Relaxed surfaces of BiFeO3 (Pcca)

Miller indices refer to the conventional cell with roughly a = 5.5 Å, b = 5.2 Å, c = 10.0 Å. A slab's termination, or an adsorbate's site, needn't be the most stable one. Unless it was free, the lattice is the bulk crystal's, which may come from another functional.

A (101) slab with OH added as an adsorbate (16 Bi, 16 Fe, 1 H and 49 O atoms, net moment 1 μB), relaxed in r2SCAN with the first 48 atoms held:
82
Lattice="10.4374 0 0 0 11.4228 0 0 0 23.6196" pbc="T T F"
O 1.577 9.484 5.818
O 6.796 9.484 5.818
O 3.907 3.002 6.504
O 9.126 3.002 6.504
Bi 5.127 4.649 6.573
Bi 10.346 4.649 6.573
Fe 2.415 10.647 6.942
Fe 7.634 10.647 6.942
Bi 0.269 8.49 7.038
Bi 5.488 8.49 7.038
O 1.891 0.93 7.256
O 7.109 0.93 7.256
O 1.633 6.837 7.367
O 6.852 6.837 7.367
O 4.176 10.43 7.387
O 9.395 10.43 7.387
Fe 2.644 2.529 7.736
Fe 7.862 2.529 7.736
O 1.203 3.759 7.959
O 6.422 3.759 7.959
O 4.119 5.24 8.323
O 9.337 5.24 8.323
O 1.326 9.88 8.58
O 6.545 9.88 8.58
Bi 5.17 0.364 8.791
Bi 10.389 0.364 8.791
Fe 2.644 6.377 8.817
Fe 7.863 6.377 8.817
O 3.351 2.238 9.456
O 8.569 2.238 9.456
O 3.414 7.94 9.483
O 8.633 7.94 9.483
Bi 0.034 4.107 9.966
Bi 5.253 4.107 9.966
Fe 2.644 9.534 10.008
Fe 7.863 9.534 10.008
O 1.281 5.862 10.07
O 6.499 5.862 10.07
O 4.02 10.76 10.336
O 9.239 10.76 10.336
O 1.199 0.663 10.783
O 6.418 0.663 10.783
O 3.938 5.56 11.05
O 9.157 5.56 11.05
Fe 2.575 1.888 11.112
Fe 7.794 1.888 11.112
Bi 5.184 7.316 11.154
Bi 10.403 7.316 11.154
O 1.843 3.486 11.648
O 6.991 3.482 11.626
O 7.058 9.127 11.641
O 1.867 9.163 11.655
Fe 2.594 5.04 12.32
Fe 7.761 5.052 12.267
Bi 5.275 11.058 12.308
Bi 10.414 11.183 12.344
O 9.23 1.662 12.376
O 3.933 1.545 12.53
O 1.106 6.171 12.801
O 6.332 6.231 12.802
O 4.035 7.702 13.173
O 9.259 7.693 13.179
Fe 7.744 8.812 13.354
Fe 2.566 8.917 13.374
O 6.368 0.955 13.722
O 3.671 4.621 13.75
O 1.023 1.009 13.803
O 8.694 4.581 13.766
O 3.319 10.52 13.841
O 8.339 10.51 13.806
Bi 5.001 2.928 14.05
Bi 9.853 2.81 14.138
Fe 2.796 0.802 14.177
Bi 0.117 6.77 14.555
Bi 5.281 6.754 14.554
O 1.345 8.4 14.637
O 6.566 8.385 14.689
Fe 7.648 0.343 14.822
O 3.703 1.94 15.279
O 8.413 1.864 15.313
H 7.312 9.961 16.154
O 7.517 10.888 16.365

A (101) slab with OH added as an adsorbate (16 Bi, 16 Fe, 1 H and 49 O atoms, net moment 1 μB), relaxed in r2SCAN with the first 48 atoms held:
82
Lattice="10.4374 0 0 0 11.4228 0 0 0 23.6196" pbc="T T F"
O 1.577 9.484 5.818
O 6.796 9.484 5.818
O 3.907 3.002 6.504
O 9.126 3.002 6.504
Bi 5.127 4.649 6.573
Bi 10.346 4.649 6.573
Fe 2.415 10.647 6.942
Fe 7.634 10.647 6.942
Bi 0.269 8.49 7.038
Bi 5.488 8.49 7.038
O 1.891 0.93 7.256
O 7.109 0.93 7.256
O 1.633 6.837 7.367
O 6.852 6.837 7.367
O 4.176 10.43 7.387
O 9.395 10.43 7.387
Fe 2.644 2.529 7.736
Fe 7.862 2.529 7.736
O 1.203 3.759 7.959
O 6.422 3.759 7.959
O 4.119 5.24 8.323
O 9.337 5.24 8.323
O 1.326 9.88 8.58
O 6.545 9.88 8.58
Bi 5.17 0.364 8.791
Bi 10.389 0.364 8.791
Fe 2.644 6.377 8.817
Fe 7.863 6.377 8.817
O 3.351 2.238 9.456
O 8.569 2.238 9.456
O 3.414 7.94 9.483
O 8.633 7.94 9.483
Bi 0.034 4.107 9.966
Bi 5.253 4.107 9.966
Fe 2.644 9.534 10.008
Fe 7.863 9.534 10.008
O 1.281 5.862 10.07
O 6.499 5.862 10.07
O 4.02 10.76 10.336
O 9.239 10.76 10.336
O 1.199 0.663 10.783
O 6.418 0.663 10.783
O 3.938 5.56 11.05
O 9.157 5.56 11.05
Fe 2.575 1.888 11.112
Fe 7.794 1.888 11.112
Bi 5.184 7.316 11.154
Bi 10.403 7.316 11.154
O 1.829 3.5 11.593
O 1.861 9.153 11.65
O 7.05 3.486 11.717
O 7.061 9.302 11.685
Fe 2.527 5.082 12.283
Fe 7.792 5.102 12.314
Bi 5.341 11.044 12.31
Bi 10.432 11.073 12.302
O 9.072 1.383 12.436
O 3.911 1.569 12.533
O 1.043 6.187 12.803
O 6.288 6.197 12.801
O 9.253 7.775 13.06
O 4.063 7.756 13.152
Fe 2.523 8.851 13.369
Fe 7.843 8.963 13.393
O 6.294 1.008 13.721
O 3.526 4.562 13.741
O 1.196 1.027 13.759
O 8.794 4.832 13.832
O 3.193 10.551 13.838
O 8.59 10.546 13.94
Bi 4.96 2.962 13.966
Bi 10.212 3.218 14.003
Fe 2.83 0.772 14.179
Fe 8.091 0.868 14.16
Bi 0.004 6.747 14.625
Bi 5.329 6.849 14.563
O 6.568 8.464 14.615
O 1.449 8.281 14.678
H 1.837 4.446 15.149
O 3.593 1.956 15.224
O 8.919 2.123 15.19
O 0.896 4.581 15.366

A (101) slab (16 Bi, 16 Fe and 48 O atoms), relaxed in r2SCAN with the first 48 atoms held:
80
Lattice="10.4374 0 0 0 11.4228 0 0 0 23.6196" pbc="T T F"
O 1.577 9.484 5.818
O 6.796 9.484 5.818
O 3.907 3.002 6.504
O 9.126 3.002 6.504
Bi 5.127 4.649 6.573
Bi 10.346 4.649 6.573
Fe 2.415 10.647 6.942
Fe 7.634 10.647 6.942
Bi 0.269 8.49 7.038
Bi 5.488 8.49 7.038
O 1.891 0.93 7.256
O 7.109 0.93 7.256
O 1.633 6.837 7.367
O 6.852 6.837 7.367
O 4.176 10.43 7.387
O 9.395 10.43 7.387
Fe 2.644 2.529 7.736
Fe 7.862 2.529 7.736
O 1.203 3.759 7.959
O 6.422 3.759 7.959
O 4.119 5.24 8.323
O 9.337 5.24 8.323
O 1.326 9.88 8.58
O 6.545 9.88 8.58
Bi 5.17 0.364 8.791
Bi 10.389 0.364 8.791
Fe 2.644 6.377 8.817
Fe 7.863 6.377 8.817
O 3.351 2.238 9.456
O 8.569 2.238 9.456
O 3.414 7.94 9.483
O 8.633 7.94 9.483
Bi 0.034 4.107 9.966
Bi 5.253 4.107 9.966
Fe 2.644 9.534 10.008
Fe 7.863 9.534 10.008
O 1.281 5.862 10.07
O 6.499 5.862 10.07
O 4.02 10.76 10.336
O 9.239 10.76 10.336
O 1.199 0.663 10.783
O 6.418 0.663 10.783
O 3.938 5.56 11.05
O 9.157 5.56 11.05
Fe 2.575 1.888 11.112
Fe 7.794 1.888 11.112
Bi 5.184 7.316 11.154
Bi 10.403 7.316 11.154
O 1.804 3.483 11.636
O 7.023 3.484 11.636
O 1.868 9.185 11.664
O 7.088 9.183 11.664
Fe 2.577 5.044 12.303
Fe 7.793 5.046 12.302
Bi 0.049 11.058 12.329
Bi 5.268 11.054 12.328
O 3.892 1.542 12.539
O 9.11 1.54 12.542
O 1.102 6.182 12.796
O 6.319 6.182 12.796
O 4.015 7.662 13.16
O 9.233 7.656 13.161
Fe 2.575 8.893 13.384
Fe 7.793 8.888 13.385
O 1.043 0.99 13.733
O 6.26 0.985 13.735
O 3.589 4.582 13.752
O 8.802 4.581 13.753
O 3.329 10.491 13.865
O 8.548 10.486 13.868
Bi 4.953 2.928 14.082
Bi 10.164 2.929 14.09
Fe 2.804 0.773 14.178
Fe 8.021 0.767 14.179
Bi 0.093 6.77 14.547
Bi 5.308 6.77 14.546
O 1.31 8.42 14.615
O 6.529 8.417 14.615
O 3.646 1.933 15.303
O 8.856 1.931 15.308

A (101) slab (16 Bi, 16 Fe and 48 O atoms), relaxed in HSE06+D4 with the first 48 atoms held:
80
Lattice="10.4374 0 0 0 11.4228 0 0 0 23.6196" pbc="T T F"
O 1.577 9.484 5.818
O 6.796 9.484 5.818
O 3.907 3.002 6.504
O 9.126 3.002 6.504
Bi 5.127 4.649 6.573
Bi 10.346 4.649 6.573
Fe 2.415 10.647 6.942
Fe 7.634 10.647 6.942
Bi 0.269 8.49 7.038
Bi 5.488 8.49 7.038
O 1.891 0.93 7.256
O 7.109 0.93 7.256
O 1.633 6.837 7.367
O 6.852 6.837 7.367
O 4.176 10.43 7.387
O 9.395 10.43 7.387
Fe 2.644 2.529 7.736
Fe 7.862 2.529 7.736
O 1.203 3.759 7.959
O 6.422 3.759 7.959
O 4.119 5.24 8.323
O 9.337 5.24 8.323
O 1.326 9.88 8.58
O 6.545 9.88 8.58
Bi 5.17 0.364 8.791
Bi 10.389 0.364 8.791
Fe 2.644 6.377 8.817
Fe 7.863 6.377 8.817
O 3.351 2.238 9.456
O 8.569 2.238 9.456
O 3.414 7.94 9.483
O 8.633 7.94 9.483
Bi 0.034 4.107 9.966
Bi 5.253 4.107 9.966
Fe 2.644 9.534 10.008
Fe 7.863 9.534 10.008
O 1.281 5.862 10.07
O 6.499 5.862 10.07
O 4.02 10.76 10.336
O 9.239 10.76 10.336
O 1.199 0.663 10.783
O 6.418 0.663 10.783
O 3.938 5.56 11.05
O 9.157 5.56 11.05
Fe 2.575 1.888 11.112
Fe 7.794 1.888 11.112
Bi 5.184 7.316 11.154
Bi 10.403 7.316 11.154
O 1.777 3.482 11.608
O 6.995 3.482 11.608
O 1.854 9.184 11.655
O 7.073 9.184 11.655
Fe 2.563 5.043 12.272
Fe 7.782 5.043 12.272
Bi 0.061 11.065 12.307
Bi 5.279 11.065 12.307
O 3.892 1.54 12.517
O 9.111 1.54 12.517
O 1.101 6.193 12.777
O 6.319 6.193 12.777
O 4.032 7.668 13.147
O 9.25 7.668 13.147
Fe 2.588 8.894 13.368
Fe 7.807 8.894 13.368
O 1.061 1.007 13.676
O 6.28 1.007 13.676
O 3.56 4.558 13.717
O 8.778 4.558 13.717
O 3.345 10.491 13.849
O 8.564 10.491 13.849
Bi 4.932 2.935 14.022
Bi 10.15 2.935 14.022
Fe 2.806 0.771 14.154
Fe 8.025 0.77 14.154
Bi 0.109 6.785 14.517
Bi 5.328 6.785 14.517
O 1.325 8.409 14.595
O 6.544 8.409 14.595
O 3.665 1.934 15.26
O 8.884 1.934 15.261

A (101) slab with OH added as an adsorbate (16 Bi, 16 Fe, 1 H and 49 O atoms, net moment 1 μB), relaxed in HSE06+D4 with the first 48 atoms held:
82
Lattice="10.4374 0 0 0 11.4228 0 0 0 23.6196" pbc="T T F"
O 1.577 9.484 5.818
O 6.796 9.484 5.818
O 3.907 3.002 6.504
O 9.126 3.002 6.504
Bi 5.127 4.649 6.573
Bi 10.346 4.649 6.573
Fe 2.415 10.647 6.942
Fe 7.634 10.647 6.942
Bi 0.269 8.49 7.038
Bi 5.488 8.49 7.038
O 1.891 0.93 7.256
O 7.109 0.93 7.256
O 1.633 6.837 7.367
O 6.852 6.837 7.367
O 4.176 10.43 7.387
O 9.395 10.43 7.387
Fe 2.644 2.529 7.736
Fe 7.862 2.529 7.736
O 1.203 3.759 7.959
O 6.422 3.759 7.959
O 4.119 5.24 8.323
O 9.337 5.24 8.323
O 1.326 9.88 8.58
O 6.545 9.88 8.58
Bi 5.17 0.364 8.791
Bi 10.389 0.364 8.791
Fe 2.644 6.377 8.817
Fe 7.863 6.377 8.817
O 3.351 2.238 9.456
O 8.569 2.238 9.456
O 3.414 7.94 9.483
O 8.633 7.94 9.483
Bi 0.034 4.107 9.966
Bi 5.253 4.107 9.966
Fe 2.644 9.534 10.008
Fe 7.863 9.534 10.008
O 1.281 5.862 10.07
O 6.499 5.862 10.07
O 4.02 10.76 10.336
O 9.239 10.76 10.336
O 1.199 0.663 10.783
O 6.418 0.663 10.783
O 3.938 5.56 11.05
O 9.157 5.56 11.05
Fe 2.575 1.888 11.112
Fe 7.794 1.888 11.112
Bi 5.184 7.316 11.154
Bi 10.403 7.316 11.154
O 1.808 3.484 11.615
O 6.962 3.481 11.593
O 7.032 9.112 11.621
O 1.85 9.158 11.644
Fe 7.748 5.048 12.234
O 9.24 1.668 12.349
Fe 2.576 5.038 12.284
Bi 5.281 11.069 12.288
Bi 10.422 11.2 12.322
O 3.924 1.545 12.509
O 1.104 6.185 12.781
O 6.336 6.245 12.783
O 4.053 7.71 13.158
O 9.275 7.71 13.164
Fe 7.749 8.81 13.323
Fe 2.58 8.919 13.353
O 6.369 0.975 13.682
O 3.633 4.597 13.716
O 8.672 4.556 13.727
O 8.317 10.531 13.739
O 1.035 1.018 13.76
O 3.341 10.52 13.813
Bi 4.966 2.943 14.006
Bi 9.848 2.825 14.087
Fe 2.797 0.797 14.154
Bi 0.13 6.789 14.524
Bi 5.301 6.772 14.523
O 1.36 8.393 14.615
O 6.577 8.381 14.662
Fe 7.645 0.359 14.764
O 3.705 1.944 15.243
O 8.437 1.857 15.253
H 7.293 9.972 16.089
O 7.507 10.896 16.292

A (101) slab with OH added as an adsorbate (16 Bi, 16 Fe, 1 H and 49 O atoms, net moment 1 μB), relaxed in HSE06+D4 with the first 48 atoms held:
82
Lattice="10.4374 0 0 0 11.4228 0 0 0 23.6196" pbc="T T F"
O 1.577 9.484 5.818
O 6.796 9.484 5.818
O 3.907 3.002 6.504
O 9.126 3.002 6.504
Bi 5.127 4.649 6.573
Bi 10.346 4.649 6.573
Fe 2.415 10.647 6.942
Fe 7.634 10.647 6.942
Bi 0.269 8.49 7.038
Bi 5.488 8.49 7.038
O 1.891 0.93 7.256
O 7.109 0.93 7.256
O 1.633 6.837 7.367
O 6.852 6.837 7.367
O 4.176 10.43 7.387
O 9.395 10.43 7.387
Fe 2.644 2.529 7.736
Fe 7.862 2.529 7.736
O 1.203 3.759 7.959
O 6.422 3.759 7.959
O 4.119 5.24 8.323
O 9.337 5.24 8.323
O 1.326 9.88 8.58
O 6.545 9.88 8.58
Bi 5.17 0.364 8.791
Bi 10.389 0.364 8.791
Fe 2.644 6.377 8.817
Fe 7.863 6.377 8.817
O 3.351 2.238 9.456
O 8.569 2.238 9.456
O 3.414 7.94 9.483
O 8.633 7.94 9.483
Bi 0.034 4.107 9.966
Bi 5.253 4.107 9.966
Fe 2.644 9.534 10.008
Fe 7.863 9.534 10.008
O 1.281 5.862 10.07
O 6.499 5.862 10.07
O 4.02 10.76 10.336
O 9.239 10.76 10.336
O 1.199 0.663 10.783
O 6.418 0.663 10.783
O 3.938 5.56 11.05
O 9.157 5.56 11.05
Fe 2.575 1.888 11.112
Fe 7.794 1.888 11.112
Bi 5.184 7.316 11.154
Bi 10.403 7.316 11.154
O 1.798 3.497 11.562
O 1.842 9.147 11.639
O 7.024 3.488 11.682
O 7.046 9.309 11.676
Fe 2.513 5.078 12.246
Fe 7.78 5.099 12.281
Bi 5.357 11.049 12.289
Bi 10.43 11.079 12.275
O 9.074 1.381 12.415
O 3.899 1.566 12.519
O 1.048 6.201 12.778
O 6.293 6.212 12.78
O 9.266 7.785 13.044
O 4.07 7.752 13.131
Fe 2.525 8.839 13.349
Fe 7.855 8.967 13.376
O 1.215 1.007 13.734
O 6.301 1.012 13.678
O 3.498 4.531 13.7
O 8.781 4.816 13.793
O 3.202 10.544 13.827
Bi 4.917 2.962 13.935
O 8.608 10.549 13.915
Bi 10.191 3.232 13.974
Fe 8.09 0.871 14.131
Fe 2.831 0.755 14.152
Bi 5.341 6.864 14.528
Bi 0.022 6.753 14.588
O 6.566 8.465 14.583
O 1.456 8.265 14.661
H 1.814 4.425 15.135
O 3.579 1.946 15.191
O 8.914 2.132 15.152
O 0.876 4.576 15.331
